Relaxed structures from a DFT study of the reaction O-H* + O-GaMe2* → (O)2GaMe* + CH4 (later ligand exchange; following O-H* + GaMe3 → O-GaMe2* + CH4; the grafted Ga is bonded to two O of the surface) on amorphous InGaZnO4 with 6.9 OH per nm²

They can include metastable forms and reference structures, such as a clean host or a free molecule. Learned potentials proposed many of the starting structures, and made any amorphous part.

A slab (CGa13H15In12O55Zn12), relaxed in r2SCAN+rVV10 with the first 49 atoms held:
108
Lattice="10.829 0 0 0.3179 10.7511 0 0 0 27.5" pbc="T T F"
H 6.159 1.301 6.038
H 9.985 6.903 6
O 6.706 1.677 6.732
H 1.832 8.44 6.737
O 10.09 6.826 6.95
O 8.868 9.608 7.05
H 6.772 5.285 7.134
O 2.513 8.651 7.381
H 3.297 10.146 7.561
Zn 3.717 7.121 7.902
Zn 6.086 3.032 8.03
O 6.423 4.947 7.963
O 2.601 5.678 8.016
In 7.698 0.346 8.124
Zn 0.766 6.134 8.088
Ga 9.493 8.29 8.071
O 3.888 10.652 8.162
O 5.386 7.717 8.442
O 4.489 2.702 9.114
O 0.259 7.92 9.051
O 1.716 3.176 9.243
Zn 1.709 9.127 9.236
Ga 4.83 9.322 9.173
O 7.258 2.042 9.269
In 2.622 1.39 9.402
H 9.552 5.044 9.396
O 10.501 5.272 9.447
O 8.415 7.617 9.45
O 6.345 10.305 9.376
In 3.377 4.463 9.578
In 6.727 6.307 9.645
O 9.246 10.39 9.787
O 0.994 0.127 9.881
O 3.435 8.628 10.243
In 5.629 1.426 10.6
O 8.09 4.944 10.619
O 4.987 5.459 10.582
Ga 10.218 0.599 10.681
O 9.913 2.411 10.734
Zn 8.079 2.971 10.749
In 10.23 7.105 10.838
In 7.68 9.351 10.783
In 0.573 3.853 10.89
O 3.678 0.929 11.12
O 2.184 5.177 11.183
Zn 4.381 7.154 11.381
O 6.286 7.765 11.385
O 6.467 2.804 11.964
Zn 2.419 8.978 11.968
O 0.553 8.52 11.878
O 6.571 0.073 11.972
O 1.535 2.333 12.159
O 10.413 5.541 12.206
Zn 5.694 4.586 12.261
Ga 8.701 4.969 12.442
O 9.991 0.37 12.545
O 8.751 8.316 12.457
Ga 2.905 1.212 12.859
O 3.279 7.334 12.896
Ga 7.099 7.535 13.07
Ga 10.25 9.352 13.077
O 8.931 3.279 13.203
O 7.192 5.708 13.199
In 2.295 5.432 13.286
O 3.056 10.126 13.3
In 6.53 1.269 13.594
In 10.798 2.22 13.554
O 4.279 4.661 13.623
O 4.429 1.704 13.887
O 6.001 8.44 14.202
Zn 4.096 8.581 14.17
O 1.016 4.042 14.465
O 1.631 1.301 14.591
Ga 4.786 3.317 14.716
O 10.78 9.571 14.819
O 7.41 0.037 15.025
O 6.596 2.968 14.98
Ga 8.35 3.461 14.98
O 1.474 6.47 14.989
Zn 1.836 10.183 14.959
O 9.112 5.058 15.381
H 1.908 7.227 15.424
O 9.58 2.186 15.587
Ga 6.914 9.241 15.609
Zn 9.174 0.291 15.745
Ga 0.206 5.309 15.817
O 8.305 8.073 15.77
O 2.929 8.77 15.755
In 1.796 2.662 16.133
O 3.828 3.277 16.326
Zn 10.25 8.506 16.434
Ga 8.491 6.4 16.522
H 3.522 9.003 16.486
O 10.296 6.698 16.94
O 5.601 9.386 16.857
H 4.011 3.983 16.956
O 0.564 4.058 17.141
O 0.794 1.38 17.431
O 7.081 5.744 17.419
O 10.002 10.164 17.392
H 5.759 10.086 17.496
Ga 10.262 2.584 17.552
H 10.829 10.645 17.62
H 6.56 6.449 17.817
H 8.048 3.593 18.28
H 8.089 1.835 18.571
C 8.664 2.76 18.622
H 8.938 2.941 19.661
